Relaxed structures from a DFT study of interstitial Si at the 30° Shockley partial in Si (Fd-3m)

They can include metastable forms and reference structures, such as a clean host or a free molecule. Learned potentials proposed many of the starting structures, and made any amorphous part.

The defect in the dipole's cell (Si577, charge -2), relaxed in r2SCAN:
577
Lattice="20.5541 -18.8822 0.9265 19.5229 18.8822 -0.7957 0 0 15.3992" pbc="T T T"
Si 11.984 6.645 -0.259
Si 11.991 9.021 -0.303
Si 27.568 9.81 -0.283
Si 16.493 5.887 -0.151
Si 25.379 6.665 -0.186
Si 25.359 9.014 -0.193
Si 14.228 9.811 -0.199
Si 14.253 12.179 -0.18
Si 16.545 3.531 -0.082
Si 23.219 3.527 -0.073
Si 23.167 5.88 -0.131
Si 18.717 6.668 -0.126
Si 18.7 9.025 -0.143
Si 20.924 9.808 -0.14
Si 20.935 12.164 -0.112
Si 16.496 12.954 -0.117
Si 23.155 12.95 -0.138
Si 23.195 15.306 -0.072
Si 21.011 2.739 -0.044
Si 16.556 15.314 -0.049
Si 18.801 16.106 -0.021
Si 12.38 -0.415 0.148
Si 18.911 -0.399 0.089
Si 14.549 0.387 0.078
Si 21.115 0.385 0.069
Si 19.049 -2.752 0.19
Si 12.425 -2.782 0.271
Si 25.747 -2.751 0.272
Si 28.085 -6.663 0.421
Si 10.288 -6.04 0.432
Si 10.286 -3.731 0.436
Si 8.049 -6.737 0.546
Si 30.322 -5.842 0.526
Si 30.323 -3.452 0.468
Si 5.878 -2.771 0.665
Si 32.597 -2.714 0.817
Si 5.96 -0.392 0.84
Si 3.799 0.41 0.928
Si 39.567 -0.409 1.066
Si 37.38 0.395 1.117
Si 4.068 2.765 1.161
Si 6.335 3.529 1.246
Si 32.818 -0.371 1.275
Si 6.378 5.894 1.325
Si 33.111 3.61 1.428
Si 33.129 5.947 1.473
Si 8.627 6.649 1.526
Si 30.901 2.876 1.644
Si 28.689 6.724 1.599
Si 28.681 9.06 1.625
Si 10.874 9.842 1.592
Si 9.188 -0.626 1.718
Si 10.95 2.691 1.685
Si 13.133 5.875 1.689
Si 26.494 5.899 1.734
Si 15.353 9.028 1.736
Si 24.247 9.801 1.74
Si 13.173 3.513 1.769
Si 26.538 3.546 1.791
Si 19.834 5.882 1.807
Si 15.363 6.667 1.76
Si 22.052 6.666 1.793
Si 22.031 9.018 1.781
Si 17.586 9.809 1.781
Si 24.25 12.15 1.768
Si 17.606 12.168 1.808
Si 19.836 12.953 1.824
Si 17.673 2.743 1.866
Si 24.338 2.747 1.857
Si 19.889 3.528 1.869
Si 19.892 15.309 1.893
Si 22.118 16.106 1.878
Si 15.595 -0.402 2.05
Si 22.247 -0.399 1.999
Si 28.822 -0.372 1.986
Si 11.247 0.365 2.045
Si 17.798 0.39 2.011
Si 24.444 0.393 1.969
Si 17.969 -16.116 2.089
Si 20.193 -15.32 2.075
Si 20.175 -3.536 2.126
Si 15.727 -2.756 2.138
Si 22.391 -2.752 2.135
Si 20.241 -12.962 2.151
Si 15.819 -12.159 2.2
Si 22.47 -12.178 2.171
Si 15.821 -9.81 2.23
Si 22.487 -9.819 2.204
Si 18.037 -9.028 2.196
Si 18.016 -6.675 2.188
Si 24.709 -6.676 2.238
Si 13.571 -5.908 2.246
Si 20.232 -5.891 2.182
Si 13.529 -3.555 2.198
Si 26.897 -3.522 2.238
Si 11.384 -9.066 2.344
Si 24.72 -9.039 2.255
Si 26.94 -5.886 2.319
Si 9.171 -2.886 2.327
Si 29.123 -2.701 2.325
Si 30.893 0.621 2.27
Si 29.199 -9.85 2.414
Si 11.374 -6.728 2.37
Si 31.445 -6.657 2.484
Si 6.939 -5.955 2.487
Si 6.962 -3.617 2.539
Si 33.696 -5.901 2.662
Si 33.74 -3.535 2.728
Si 7.257 0.363 2.697
Si 36.012 -2.773 2.81
Si 2.745 -0.408 2.848
Si 0.565 0.399 2.895
Si 36.292 -0.417 3.026
Si 34.122 0.382 3.122
Si 7.479 2.704 3.155
Si 34.198 2.763 3.301
Si 32.024 6.717 3.417
Si 9.749 3.432 3.542
Si 29.788 3.718 3.535
Si 9.752 5.824 3.484
Si 29.781 6.028 3.529
Si 11.989 9.031 3.544
Si 11.986 6.65 3.586
Si 14.229 9.813 3.649
Si 27.569 9.829 3.569
Si 14.315 2.733 3.735
Si 27.647 2.771 3.715
Si 16.489 5.884 3.702
Si 23.169 5.888 3.717
Si 18.715 6.667 3.726
Si 25.377 6.685 3.661
Si 18.701 9.024 3.709
Si 25.359 9.033 3.656
Si 20.926 9.808 3.711
Si 14.252 12.181 3.671
Si 20.941 12.166 3.739
Si 16.495 12.953 3.734
Si 23.165 12.95 3.712
Si 21.016 2.746 3.804
Si 16.539 3.526 3.772
Si 23.223 3.535 3.776
Si 16.556 15.311 3.805
Si 23.216 15.308 3.777
Si 18.796 16.106 3.829
Si 18.941 -0.395 3.932
Si 25.519 -0.391 3.928
Si 21.139 0.393 3.914
Si 27.696 0.405 3.88
Si 21.286 -16.115 3.99
Si 16.884 -15.317 4.037
Si 23.525 -15.32 4.02
Si 19.055 -2.749 4.04
Si 14.441 0.384 3.958
Si 16.917 -12.96 4.107
Si 23.58 -12.96 4.099
Si 19.137 -12.173 4.085
Si 19.147 -9.816 4.118
Si 21.37 -9.032 4.126
Si 21.353 -6.675 4.115
Si 16.904 -5.893 4.114
Si 23.578 -5.893 4.148
Si 16.849 -3.541 4.063
Si 23.524 -3.536 4.081
Si 12.418 -2.776 4.129
Si 25.743 -2.736 4.126
Si 12.229 -0.43 4.053
Si 25.821 -12.185 4.168
Si 12.506 -9.834 4.24
Si 25.846 -9.817 4.194
Si 14.712 -9.03 4.164
Si 14.693 -6.681 4.159
Si 28.085 -9.032 4.312
Si 28.09 -6.651 4.271
Si 10.243 -5.913 4.291
Si 10.227 -3.553 4.301
Si 30.339 -3.438 4.313
Si 8.039 -6.713 4.399
Si 30.328 -5.829 4.372
Si 5.92 -2.795 4.511
Si 6.137 -0.432 4.638
Si 32.632 -2.728 4.652
Si 3.931 0.39 4.746
Si 30.943 0.623 4.735
Si 39.537 -0.409 4.927
Si 33 -0.4 5.023
Si 37.36 0.395 4.979
Si 4.087 2.755 5.003
Si 6.349 3.52 5.08
Si 33.136 3.613 5.245
Si 6.387 5.889 5.167
Si 33.139 5.95 5.317
Si 30.93 2.882 5.373
Si 8.632 6.65 5.371
Si 10.873 9.85 5.442
Si 13.123 5.869 5.54
Si 28.673 6.759 5.468
Si 28.675 9.084 5.485
Si 10.922 2.678 5.55
Si 13.157 3.501 5.623
Si 26.528 3.567 5.628
Si 26.485 5.915 5.58
Si 15.356 6.664 5.611
Si 22.054 6.666 5.645
Si 15.349 9.027 5.587
Si 22.031 9.018 5.633
Si 17.584 9.808 5.632
Si 24.247 9.799 5.596
Si 24.246 12.147 5.627
Si 29.002 -0.325 5.741
Si 17.679 2.746 5.714
Si 24.335 2.754 5.709
Si 19.894 3.53 5.719
Si 19.837 5.884 5.658
Si 17.605 12.168 5.659
Si 19.836 12.953 5.673
Si 19.894 15.311 5.74
Si 22.122 16.108 5.721
Si 17.821 0.394 5.838
Si 24.429 0.4 5.841
Si 17.967 -16.118 5.942
Si 20.19 -15.317 5.928
Si 15.628 -0.402 5.858
Si 22.238 -0.397 5.863
Si 20.241 -12.96 6.002
Si 15.825 -12.155 6.045
Si 22.469 -12.17 6.023
Si 18.04 -9.025 6.048
Si 18.017 -6.672 6.041
Si 20.234 -5.888 6.034
Si 13.536 -3.556 6.047
Si 20.179 -3.533 5.978
Si 15.733 -2.755 5.98
Si 22.395 -2.75 5.989
Si 11.094 0.347 5.995
Si 15.824 -9.806 6.079
Si 22.491 -9.81 6.055
Si 24.724 -9.027 6.107
Si 24.721 -6.662 6.088
Si 13.577 -5.908 6.089
Si 26.923 -3.49 6.084
Si 11.384 -9.064 6.168
Si 11.379 -6.729 6.171
Si 26.954 -5.861 6.17
Si 29.157 -2.663 6.166
Si 29.201 -9.849 6.262
Si 31.443 -6.648 6.337
Si 9.144 -2.873 6.308
Si 6.934 -5.959 6.353
Si 6.944 -3.622 6.425
Si 33.695 -5.899 6.514
Si 33.743 -3.534 6.586
Si 36.008 -2.769 6.661
Si 2.778 -0.404 6.656
Si 0.584 0.396 6.72
Si 7.096 0.393 6.653
Si 36.247 -0.41 6.878
Si 9.146 -0.622 6.967
Si 34.075 0.398 6.976
Si 7.45 2.723 7.026
Si 34.183 2.762 7.136
Si 29.833 3.644 7.342
Si 9.744 5.831 7.337
Si 29.803 5.974 7.344
Si 32.024 6.725 7.258
Si 9.733 3.442 7.398
Si 11.982 6.652 7.436
Si 11.986 9.033 7.392
Si 27.564 9.822 7.432
Si 27.659 2.811 7.541
Si 25.376 6.671 7.52
Si 25.357 9.019 7.512
Si 14.226 9.816 7.501
Si 14.248 12.185 7.524
Si 27.799 0.466 7.621
Si 14.328 2.735 7.58
Si 16.546 3.533 7.619
Si 23.22 3.533 7.63
Si 16.493 5.89 7.551
Si 23.165 5.884 7.572
Si 18.718 6.67 7.577
Si 18.7 9.026 7.561
Si 20.924 9.808 7.563
Si 20.934 12.164 7.592
Si 23.155 12.949 7.566
Si 16.493 12.958 7.585
Si 23.192 15.305 7.632
Si 21.013 2.743 7.656
Si 16.554 15.318 7.656
Si 18.798 16.108 7.679
Si 21.29 -16.117 7.836
Si 12.379 -0.413 7.849
Si 18.916 -0.396 7.792
Si 25.594 -0.372 7.752
Si 14.55 0.388 7.779
Si 21.121 0.389 7.775
Si 16.871 -15.318 7.883
Si 23.53 -15.324 7.862
Si 23.582 -12.964 7.943
Si 19.134 -12.173 7.935
Si 16.844 -3.537 7.914
Si 23.544 -3.525 7.929
Si 19.052 -2.749 7.891
Si 16.914 -12.962 7.954
Si 25.825 -12.191 8.012
Si 19.149 -9.816 7.967
Si 25.848 -9.821 8.04
Si 14.708 -9.031 8.013
Si 21.373 -9.028 7.977
Si 14.685 -6.682 8.012
Si 21.361 -6.67 7.965
Si 16.896 -5.891 7.965
Si 23.588 -5.886 7.998
Si 12.424 -2.78 7.972
Si 25.767 -2.721 7.975
Si 12.495 -9.815 8.088
Si 28.09 -6.65 8.123
Si 10.287 -6.037 8.135
Si 10.285 -3.728 8.138
Si 28.085 -9.033 8.16
Si 30.326 -5.822 8.23
Si 30.339 -3.428 8.156
Si 8.046 -6.729 8.254
Si 5.877 -2.773 8.37
Si 32.613 -2.714 8.499
Si 5.955 -0.393 8.548
Si 30.775 0.609 8.542
Si 3.791 0.408 8.639
Si 39.547 -0.407 8.769
Si 37.353 0.393 8.818
Si 32.871 -0.383 8.874
Si 4.065 2.763 8.863
Si 6.333 3.529 8.947
Si 6.377 5.894 9.025
Si 33.101 3.573 9.09
Si 30.89 2.835 9.241
Si 33.123 5.919 9.156
Si 8.626 6.65 9.225
Si 28.695 6.713 9.302
Si 28.684 9.051 9.332
Si 10.872 9.845 9.292
Si 9.188 -0.625 9.422
Si 10.949 2.693 9.384
Si 13.131 5.88 9.386
Si 26.499 5.893 9.434
Si 15.35 9.033 9.438
Si 24.249 9.798 9.447
Si 13.172 3.517 9.467
Si 26.543 3.539 9.485
Si 19.835 5.881 9.51
Si 15.361 6.671 9.46
Si 22.053 6.664 9.498
Si 22.032 9.017 9.484
Si 17.583 9.812 9.482
Si 24.251 12.147 9.472
Si 17.6 12.172 9.511
Si 19.831 12.955 9.526
Si 28.79 -0.404 9.614
Si 17.675 2.744 9.566
Si 24.343 2.747 9.555
Si 19.891 3.527 9.571
Si 19.884 15.312 9.597
Si 22.111 16.106 9.581
Si 15.598 -0.402 9.749
Si 22.266 -0.398 9.698
Si 11.247 0.367 9.745
Si 17.802 0.392 9.713
Si 24.466 0.397 9.668
Si 17.96 -16.119 9.786
Si 20.186 -15.323 9.774
Si 20.238 -12.965 9.849
Si 20.182 -3.536 9.824
Si 15.728 -2.755 9.837
Si 22.4 -2.751 9.833
Si 15.812 -12.171 9.891
Si 22.467 -12.18 9.871
Si 15.818 -9.819 9.926
Si 22.487 -9.82 9.904
Si 18.035 -9.032 9.895
Si 18.016 -6.677 9.886
Si 24.713 -6.678 9.938
Si 13.571 -5.909 9.946
Si 20.234 -5.891 9.881
Si 13.53 -3.555 9.898
Si 26.922 -3.522 9.932
Si 11.385 -9.069 10.044
Si 24.719 -9.039 9.954
Si 26.945 -5.891 10.028
Si 9.171 -2.886 10.03
Si 29.167 -2.705 10.034
Si 29.198 -9.851 10.112
Si 11.375 -6.731 10.071
Si 31.439 -6.656 10.19
Si 6.94 -5.957 10.197
Si 6.961 -3.618 10.245
Si 33.686 -5.89 10.366
Si 33.727 -3.522 10.431
Si 7.257 0.364 10.398
Si 35.997 -2.766 10.512
Si 2.721 -0.407 10.557
Si 0.531 0.397 10.606
Si 30.985 -0.533 10.7
Si 36.221 -0.405 10.722
Si 34.03 0.397 10.829
Si 7.479 2.705 10.855
Si 34.17 2.766 10.992
Si 32.026 6.691 11.106
Si 9.749 3.433 11.241
Si 29.808 3.613 11.2
Si 9.751 5.825 11.183
Si 29.802 5.945 11.204
Si 11.987 9.029 11.242
Si 11.986 6.65 11.285
Si 27.577 9.81 11.279
Si 14.315 2.735 11.433
Si 27.648 2.747 11.412
Si 16.487 5.884 11.401
Si 23.174 5.881 11.421
Si 18.714 6.666 11.427
Si 25.387 6.669 11.367
Si 18.699 9.024 11.409
Si 25.364 9.02 11.36
Si 14.224 9.82 11.351
Si 20.924 9.808 11.412
Si 14.242 12.191 11.375
Si 20.94 12.166 11.439
Si 16.486 12.961 11.437
Si 23.164 12.951 11.413
Si 21.019 2.741 11.504
Si 16.539 3.526 11.47
Si 23.228 3.527 11.478
Si 16.539 15.322 11.511
Si 23.214 15.309 11.477
Si 18.781 16.108 11.533
Si 18.948 -0.398 11.631
Si 25.553 -0.398 11.62
Si 21.149 0.388 11.613
Si 27.744 0.39 11.581
Si 21.274 -16.117 11.692
Si 16.864 -15.323 11.732
Si 23.516 -15.324 11.721
Si 19.057 -2.752 11.738
Si 14.442 0.385 11.656
Si 16.907 -12.966 11.802
Si 23.574 -12.966 11.799
Si 19.129 -12.177 11.782
Si 19.143 -9.82 11.816
Si 21.367 -9.036 11.825
Si 21.352 -6.678 11.813
Si 16.902 -5.897 11.812
Si 23.578 -5.897 11.846
Si 16.85 -3.544 11.761
Si 23.531 -3.54 11.779
Si 12.418 -2.777 11.828
Si 25.753 -2.749 11.816
Si 12.231 -0.431 11.752
Si 25.815 -12.192 11.868
Si 12.504 -9.854 11.935
Si 25.84 -9.827 11.892
Si 14.708 -9.04 11.861
Si 14.692 -6.689 11.858
Si 28.079 -9.05 12.013
Si 28.083 -6.678 11.975
Si 10.245 -5.918 11.992
Si 10.228 -3.556 12.002
Si 30.328 -3.489 12.018
Si 8.044 -6.727 12.105
Si 30.319 -5.872 12.097
Si 5.918 -2.793 12.212
Si 32.588 -2.707 12.338
Si 6.134 -0.431 12.336
Si 3.927 0.391 12.442
Si 39.479 -0.404 12.64
Si 37.28 0.396 12.697
Si 4.085 2.755 12.702
Si 32.98 -0.399 12.797
Si 30.874 0.572 12.756
Si 6.348 3.518 12.78
Si 6.385 5.886 12.867
Si 33.129 3.604 12.952
Si 33.133 5.941 13.018
Si 30.921 2.87 13.092
Si 8.631 6.644 13.072
Si 10.876 9.83 13.149
Si 10.922 2.678 13.249
Si 13.122 5.868 13.239
Si 28.704 6.684 13.168
Si 28.69 9.03 13.184
Si 13.157 3.501 13.322
Si 26.537 3.53 13.336
Si 26.498 5.884 13.284
Si 15.355 6.663 13.309
Si 22.054 6.663 13.343
Si 15.348 9.027 13.284
Si 22.032 9.015 13.331
Si 17.582 9.808 13.329
Si 24.248 9.796 13.294
Si 24.248 12.144 13.324
Si 17.678 2.743 13.412
Si 24.337 2.738 13.411
Si 19.893 3.526 13.417
Si 19.837 5.881 13.357
Si 17.603 12.169 13.354
Si 19.834 12.954 13.37
Si 19.891 15.312 13.437
Si 22.12 16.109 13.419
Si 28.903 -0.398 13.524
Si 17.821 0.391 13.534
Si 24.444 0.384 13.536
Si 17.943 -16.118 13.644
Si 20.174 -15.322 13.629
Si 15.627 -0.404 13.556
Si 22.245 -0.403 13.563
Si 20.23 -12.964 13.701
Si 15.82 -12.161 13.745
Si 22.461 -12.178 13.723
Si 18.036 -9.029 13.747
Si 18.014 -6.676 13.74
Si 20.231 -5.893 13.732
Si 13.536 -3.562 13.745
Si 20.176 -3.538 13.676
Si 15.732 -2.758 13.678
Si 22.392 -2.756 13.684
Si 11.097 0.347 13.692
Si 15.82 -9.813 13.778
Si 22.483 -9.819 13.754
Si 24.717 -9.04 13.806
Si 24.708 -6.679 13.787
Si 13.575 -5.915 13.787
Si 26.9 -3.529 13.783
Si 11.386 -9.08 13.864
Si 11.378 -6.741 13.869
Si 26.94 -5.892 13.867
Si 29.133 -2.728 13.869
Si 29.2 -9.858 13.963
Si 31.446 -6.677 14.045
Si 9.146 -2.874 14.006
Si 6.934 -5.96 14.05
Si 6.945 -3.623 14.123
Si 33.685 -5.895 14.224
Si 33.715 -3.523 14.28
Si 2.773 -0.403 14.348
Si 7.101 0.394 14.347
Si 35.984 -2.765 14.373
Si 0.577 0.398 14.409
Si 36.182 -0.404 14.634
Si 9.149 -0.622 14.662
Si 7.452 2.723 14.724
Si 33.992 0.43 14.772
Si 34.166 2.79 14.867
Si 9.745 5.828 15.038
Si 32.021 6.711 14.965
Si 9.735 3.441 15.098
Si 29.832 3.556 15.083
Si 29.815 5.91 15.079
Si 14.327 2.733 15.279
Si 27.645 2.757 15.265
Si 27.774 0.407 15.415
Si 21.286 -16.116 15.533
Si 25.58 -0.402 15.469
Si 16.865 -15.314 15.594
Si 23.528 -15.325 15.56
Si 23.58 -12.966 15.641
Si 19.131 -12.174 15.636
Si 16.842 -3.54 15.613
Si 23.524 -3.539 15.629
Si 16.909 -12.958 15.659
Si 25.823 -12.195 15.712
Si 19.145 -9.818 15.668
Si 25.844 -9.826 15.74
Si 14.704 -9.038 15.714
Si 21.368 -9.034 15.676
Si 14.683 -6.688 15.711
Si 21.352 -6.677 15.664
Si 16.894 -5.894 15.664
Si 23.577 -5.896 15.696
Si 12.49 -9.825 15.79
Si 28.083 -9.043 15.861
